Relaxed surfaces of LaPd (Cmcm)

Miller indices refer to the conventional cell with roughly a = 4.0 Å, b = 11.0 Å, c = 4.7 Å. A slab's termination, or an adsorbate's site, needn't be the most stable one. Unless it was free, the lattice is the bulk crystal's, which may come from another functional.

A (021) slab (6 La and 6 Pd atoms), relaxed in RPBE:
12
Lattice="4.0228 0 0 -2.0114 7.3569 0 0 0 25.9712" pbc="T T F"
Pd 0 2.805 8.056
La 2.011 4.696 9.296
La 2.011 1.022 9.501
Pd 0 2.809 10.963
Pd 0 5.872 11.351
La 0 0.391 12.934
La 2.011 3.926 13.037
Pd 0 5.802 14.62
Pd 2.011 1.508 15.008
La 0 3.295 16.47
La 2.011 6.978 16.675
Pd 2.011 1.512 17.915

A (021) slab with H added as an adsorbate (1 H, 12 La and 12 Pd atoms), relaxed in RPBE with the first 12 atoms held:
25
Lattice="2.0114 7.3569 0 -8.0456 0 0 0 0 25.9712" pbc="T T F"
Pd -4.023 2.805 6.806
Pd 0 2.805 6.806
La -6.034 4.696 8.046
La -2.011 4.696 8.046
La -6.034 1.022 8.251
La -2.011 1.022 8.251
Pd -4.023 2.809 9.713
Pd 0 2.809 9.713
Pd -4.023 5.872 10.101
Pd 0 5.872 10.101
La -4.023 0.391 11.684
La 0 0.391 11.684
La -6.029 3.917 11.796
La -2.011 3.916 11.821
Pd -4.017 5.813 13.346
Pd 0 5.782 13.343
Pd -2.022 1.503 13.746
Pd -6.019 1.518 13.787
La -4.106 3.348 15.33
La 0.092 3.314 15.321
La -6.039 6.885 15.446
La -2.003 6.977 15.387
H -6.043 4.604 16.214
Pd -2.016 1.55 16.624
Pd -6.02 1.324 16.719

A (021) slab with H added as an adsorbate (1 H, 12 La and 12 Pd atoms), relaxed in RPBE with the first 12 atoms held:
25
Lattice="2.0114 7.3569 0 -8.0456 0 0 0 0 25.9712" pbc="T T F"
Pd -4.023 2.805 6.806
Pd 0 2.805 6.806
La -6.034 4.696 8.046
La -2.011 4.696 8.046
La -6.034 1.022 8.251
La -2.011 1.022 8.251
Pd -4.023 2.809 9.713
Pd 0 2.809 9.713
Pd -4.023 5.872 10.101
Pd 0 5.872 10.101
La -4.023 0.391 11.684
La 0 0.391 11.684
La -6.031 3.908 11.802
La -2.013 3.928 11.803
Pd 0.003 5.871 13.197
Pd -4.023 5.784 13.396
Pd -6.051 1.486 13.763
Pd -1.997 1.516 13.776
La -4.036 3.274 15.205
La 0.018 3.407 15.316
La -6.126 6.935 15.482
La -1.914 6.916 15.483
H 0.01 5.603 16.378
Pd -6.029 1.498 16.634
Pd -2.009 1.662 16.675

A (021) slab with H added as an adsorbate (1 H, 12 La and 12 Pd atoms), relaxed in RPBE with the first 12 atoms held:
25
Lattice="2.0114 7.3569 0 -8.0456 0 0 0 0 25.9712" pbc="T T F"
Pd -4.023 2.805 6.806
Pd 0 2.805 6.806
La -6.034 4.696 8.046
La -2.011 4.696 8.046
La -6.034 1.022 8.251
La -2.011 1.022 8.251
Pd -4.023 2.809 9.713
Pd 0 2.809 9.713
Pd -4.023 5.872 10.101
Pd 0 5.872 10.101
La -4.023 0.391 11.684
La 0 0.391 11.684
La -6.035 3.932 11.793
La -2.006 3.918 11.798
Pd -4.03 5.794 13.363
Pd 0.005 5.804 13.384
Pd -6.038 1.522 13.737
Pd -2.006 1.496 13.767
La -4.024 3.277 15.229
La -0.003 3.296 15.241
La -2.027 6.938 15.449
La -6.024 6.963 15.457
Pd -6.036 1.439 16.558
Pd -2.027 1.507 16.653
H -6.036 1.341 18.179
